Relaxed surfaces of C4Ta8Se8Rb (P3m1)

Miller indices refer to the conventional cell with roughly a = 6.6 Å, c = 11.7 Å. A slab's termination, or an adsorbate's site, needn't be the most stable one. Unless it was free, the lattice is the bulk crystal's, which may come from another functional.

A (0001) slab (8 C, 2 Rb, 16 Se and 16 Ta atoms), relaxed in RPBE with the first 25 atoms held:
42
Lattice="6.705 0 0 0 11.6134 0 0 0 27.952" pbc="T T F"
Rb 0 3.871 7.028
Se 1.689 2.894 9.746
Se 5.016 2.894 9.746
Se 0 5.826 9.747
Se 3.353 5.809 9.734
Se 1.678 8.712 9.743
Se 5.027 8.712 9.743
Se 0 11.61 9.738
Se 3.353 11.605 9.742
Ta 0 1.932 11.542
Ta 3.353 1.936 11.541
Ta 1.679 4.841 11.542
Ta 5.026 4.841 11.542
Ta 0 7.742 11.541
Ta 3.353 7.739 11.542
Ta 1.673 10.647 11.542
Ta 5.032 10.647 11.542
C 0 0 12.763
C 3.353 0.001 12.759
C 1.678 2.903 12.759
C 5.027 2.903 12.759
C 0 5.808 12.759
C 3.353 5.807 12.763
C 1.675 8.709 12.759
C 5.03 8.709 12.759
Ta 1.676 0.982 13.888
Ta 5.029 0.982 13.888
Ta 0 3.868 13.895
Ta 3.353 3.87 13.898
Ta 1.667 6.764 13.89
Ta 5.038 6.764 13.89
Ta 0 9.668 13.88
Ta 3.353 9.679 13.879
Se 0 1.942 15.674
Se 3.353 1.938 15.678
Se 1.674 4.835 15.676
Se 5.031 4.835 15.676
Se 0 7.739 15.677
Se 3.353 7.72 15.659
Se 1.662 10.655 15.658
Se 5.043 10.655 15.658
Rb 3.353 9.672 18.368

A (0001) slab with O added as an adsorbate (8 C, 1 O, 2 Rb, 16 Se and 16 Ta atoms), relaxed in RPBE with the first 25 atoms held:
43
Lattice="6.705 0 0 0 11.6134 0 0 0 27.952" pbc="T T F"
Rb 3.353 9.662 7.076
Se 0 1.943 9.782
Se 3.353 1.939 9.775
Se 1.674 4.836 9.783
Se 5.031 4.836 9.783
Se 0 7.74 9.773
Se 3.353 7.722 9.789
Se 1.663 10.655 9.787
Se 5.042 10.655 9.787
Ta 1.681 0.97 11.562
Ta 5.024 0.97 11.562
Ta 0 3.871 11.567
Ta 3.353 3.866 11.562
Ta 1.672 6.777 11.562
Ta 5.033 6.777 11.562
Ta 0 9.673 11.562
Ta 3.353 9.678 11.567
C 0 0 12.689
C 3.353 0.001 12.693
C 1.678 2.903 12.693
C 5.027 2.903 12.693
C 0 5.808 12.693
C 3.353 5.807 12.689
C 1.675 8.709 12.693
C 5.03 8.709 12.693
Ta 0.011 1.92 13.903
Ta 3.343 1.919 13.906
Ta 1.68 4.846 13.909
Ta 5.024 4.864 13.902
Ta 3.351 7.749 13.912
Ta 0.002 7.755 13.912
Ta 1.675 10.643 13.911
Ta 5.03 10.648 13.913
Se 5.028 2.913 15.645
Se 1.687 2.894 15.69
Se 0 5.827 15.703
Se 3.348 5.819 15.714
Se 1.678 8.715 15.718
Se 5.027 8.718 15.712
Se -0.001 11.603 15.714
Se 3.354 11.6 15.715
O 5.053 2.995 17.381
Rb 0.492 3.952 18.628

A (0001) slab with O added as an adsorbate (8 C, 1 O, 2 Rb, 16 Se and 16 Ta atoms), relaxed in RPBE with the first 25 atoms held:
43
Lattice="6.705 0 0 0 11.6134 0 0 0 27.952" pbc="T T F"
Rb 0 3.871 7.028
Se 1.689 2.894 9.746
Se 5.016 2.894 9.746
Se 0 5.826 9.747
Se 3.353 5.809 9.734
Se 1.678 8.712 9.743
Se 5.027 8.712 9.743
Se 0 11.61 9.738
Se 3.353 11.605 9.742
Ta 0 1.932 11.542
Ta 3.353 1.936 11.541
Ta 1.679 4.841 11.542
Ta 5.026 4.841 11.542
Ta 0 7.742 11.541
Ta 3.353 7.739 11.542
Ta 1.673 10.647 11.542
Ta 5.032 10.647 11.542
C 0 0 12.763
C 3.353 0.001 12.759
C 1.678 2.903 12.759
C 5.027 2.903 12.759
C 0 5.808 12.759
C 3.353 5.807 12.763
C 1.675 8.709 12.759
C 5.03 8.709 12.759
Ta 1.676 0.98 13.882
Ta 5.029 1.001 13.903
Ta 0.002 3.869 13.895
Ta 3.351 3.871 13.898
Ta 1.67 6.761 13.891
Ta 5.036 6.765 13.89
Ta 0.015 9.657 13.888
Ta 3.336 9.665 13.886
Se 5.036 10.643 15.611
Se 0.006 1.947 15.682
Se 3.347 1.945 15.684
Se 1.675 4.837 15.678
Se 5.031 4.836 15.676
Se 0.001 7.733 15.68
Se 3.354 7.723 15.667
Se 1.663 10.668 15.658
O 5.035 10.571 17.344
Rb 2.895 9.594 18.571

A (0001) slab with O added as an adsorbate (8 C, 1 O, 2 Rb, 16 Se and 16 Ta atoms), relaxed in RPBE with the first 25 atoms held:
43
Lattice="6.705 0 0 0 11.6134 0 0 0 27.952" pbc="T T F"
Rb 3.353 9.662 7.076
Se 0 1.943 9.782
Se 3.353 1.939 9.775
Se 1.674 4.836 9.783
Se 5.031 4.836 9.783
Se 0 7.74 9.773
Se 3.353 7.722 9.789
Se 1.663 10.655 9.787
Se 5.042 10.655 9.787
Ta 1.681 0.97 11.562
Ta 5.024 0.97 11.562
Ta 0 3.871 11.567
Ta 3.353 3.866 11.562
Ta 1.672 6.777 11.562
Ta 5.033 6.777 11.562
Ta 0 9.673 11.562
Ta 3.353 9.678 11.567
C 0 0 12.689
C 3.353 0.001 12.693
C 1.678 2.903 12.693
C 5.027 2.903 12.693
C 0 5.808 12.693
C 3.353 5.807 12.689
C 1.675 8.709 12.693
C 5.03 8.709 12.693
Ta 0 1.923 13.909
Ta 3.353 1.928 13.915
Ta 1.672 4.828 13.9
Ta 5.033 4.828 13.9
Ta 0 7.767 13.904
Ta 3.353 7.763 13.912
Ta 1.674 10.652 13.911
Ta 5.031 10.652 13.911
Se 1.675 2.887 15.71
Se 5.03 2.887 15.71
Se 0 5.846 15.663
Se 3.353 5.776 15.674
Se 1.675 8.723 15.714
Se 5.03 8.723 15.714
Se 0 11.609 15.716
Se 3.353 11.611 15.713
O 3.353 5.625 17.4
Rb 0 4.423 18.52

A (0001) slab (8 C, 2 Rb, 16 Se and 16 Ta atoms), relaxed in RPBE with the first 25 atoms held:
42
Lattice="6.705 0 0 0 11.6134 0 0 0 27.952" pbc="T T F"
Rb 3.353 9.662 7.076
Se 0 1.943 9.782
Se 3.353 1.939 9.775
Se 1.674 4.836 9.783
Se 5.031 4.836 9.783
Se 0 7.74 9.773
Se 3.353 7.722 9.789
Se 1.663 10.655 9.787
Se 5.042 10.655 9.787
Ta 1.681 0.97 11.562
Ta 5.024 0.97 11.562
Ta 0 3.871 11.567
Ta 3.353 3.866 11.562
Ta 1.672 6.777 11.562
Ta 5.033 6.777 11.562
Ta 0 9.673 11.562
Ta 3.353 9.678 11.567
C 0 0 12.689
C 3.353 0.001 12.693
C 1.678 2.903 12.693
C 5.027 2.903 12.693
C 0 5.808 12.693
C 3.353 5.807 12.689
C 1.675 8.709 12.693
C 5.03 8.709 12.693
Ta 0 1.93 13.908
Ta 3.353 1.927 13.907
Ta 1.681 4.842 13.91
Ta 5.024 4.842 13.91
Ta 3.353 7.746 13.913
Ta 0 7.756 13.91
Ta 1.675 10.651 13.911
Ta 5.03 10.651 13.911
Se 1.69 2.893 15.702
Se 5.016 2.893 15.703
Se 0 5.83 15.7
Se 3.352 5.811 15.718
Se 1.678 8.718 15.712
Se 5.027 8.717 15.712
Se 0 11.612 15.715
Se 3.353 11.607 15.714
Rb 0.015 3.883 18.419
